Relaxed surfaces of SiCu2S3 (P42/mnm)

Miller indices refer to the conventional cell with roughly a = 6.3 Å, c = 11.0 Å. A slab's termination, or an adsorbate's site, needn't be the most stable one. Unless it was free, the lattice is the bulk crystal's, which may come from another functional.

A (001) slab with H added as an adsorbate (8 Cu, 1 H, 12 S and 4 Si atoms, net moment 0.3 μB), relaxed in r2SCAN with the first 12 atoms held:
25
Lattice="6.3254 0 0 0 6.3254 0 0 0 23.1713" pbc="T T F"
S 1.847 1.847 5.762
S 4.478 4.478 5.762
Cu 4.016 2.309 6.344
Cu 2.309 4.016 6.344
Si 1.11 1.11 7.563
Si 5.215 5.215 7.563
S 5.225 1.101 7.651
S 1.101 5.225 7.651
S 1.869 1.869 9.364
Cu 4.166 2.159 9.382
Cu 2.159 4.166 9.382
S 4.457 4.457 9.364
Cu 1.01 1.012 11.285
S 5.021 1.251 11.29
S 1.287 5.029 11.304
Cu 5.34 5.261 11.32
S 1.992 2.148 13.021
Si 4.121 2.072 12.972
S 4.329 4.296 13.123
Si 2.185 4.647 13.19
Cu 1.843 0.366 14.229
Cu 5.695 5.58 14.347
S 4.775 1.219 14.88
H 5.837 2.058 15.056
S 1.274 4.772 15.143

A (001) slab with H added as an adsorbate (8 Cu, 1 H, 12 S and 4 Si atoms, net moment 1 μB), relaxed in r2SCAN with the first 12 atoms held:
25
Lattice="6.3254 0 0 0 6.3254 0 0 0 23.1713" pbc="T T F"
S 1.847 1.847 5.762
S 4.478 4.478 5.762
Cu 4.016 2.309 6.344
Cu 2.309 4.016 6.344
Si 1.11 1.11 7.563
Si 5.215 5.215 7.563
S 5.225 1.101 7.651
S 1.101 5.225 7.651
S 1.869 1.869 9.364
Cu 4.166 2.159 9.382
Cu 2.159 4.166 9.382
S 4.457 4.457 9.364
Cu 1.001 1.001 11.286
S 5.023 1.29 11.307
S 1.291 5.022 11.308
Cu 5.316 5.315 11.305
S 2.032 2.029 13.028
S 4.257 4.256 13.038
Si 4.253 2.046 13.108
Si 2.047 4.249 13.107
Cu 5.559 5.554 14.214
Cu 0.978 0.968 14.782
S 4.986 1.302 14.902
S 1.304 4.976 14.905
H 1.617 1.579 16.006

A (001) slab with H added as an adsorbate (8 Cu, 1 H, 12 S and 4 Si atoms, net moment 0.6 μB), relaxed in r2SCAN with the first 12 atoms held:
25
Lattice="6.3254 0 0 0 6.3254 0 0 0 23.1713" pbc="T T F"
S 1.847 1.847 5.762
S 4.478 4.478 5.762
Cu 4.016 2.309 6.344
Cu 2.309 4.016 6.344
Si 1.11 1.11 7.563
Si 5.215 5.215 7.563
S 5.225 1.101 7.651
S 1.101 5.225 7.651
S 1.869 1.869 9.364
Cu 4.166 2.159 9.382
Cu 2.159 4.166 9.382
S 4.457 4.457 9.364
Cu 1.111 0.914 11.332
S 5.148 1.383 11.275
S 1.184 4.959 11.265
Cu 5.223 5.399 11.335
S 2.291 1.886 13.046
H 6.308 3.142 12.998
S 4.032 4.448 13.029
Si 4.571 2.357 13.089
Si 1.329 3.858 13.095
Cu 0.995 0.678 14.316
Cu 5.338 5.621 14.306
S 5.215 1.468 14.889
S 1.098 4.855 14.937

A (001) slab (8 Cu, 12 S and 4 Si atoms), relaxed in r2SCAN with the first 12 atoms held:
24
Lattice="6.3254 0 0 0 6.3254 0 0 0 23.1713" pbc="T T F"
S 1.847 1.847 5.762
S 4.478 4.478 5.762
Cu 4.016 2.309 6.344
Cu 2.309 4.016 6.344
Si 1.11 1.11 7.563
Si 5.215 5.215 7.563
S 5.225 1.101 7.651
S 1.101 5.225 7.651
S 1.869 1.869 9.364
Cu 4.166 2.159 9.382
Cu 2.159 4.166 9.382
S 4.457 4.457 9.364
Cu 1.005 1.007 11.289
S 5.03 1.293 11.308
S 1.295 5.033 11.308
Cu 5.324 5.321 11.29
S 2.058 2.061 13.024
S 4.262 4.26 13.018
Si 4.27 2.049 13.109
Si 2.051 4.272 13.109
Cu 0.849 0.852 14.331
Cu 5.471 5.467 14.326
S 5.004 1.31 14.91
S 1.314 5.009 14.91
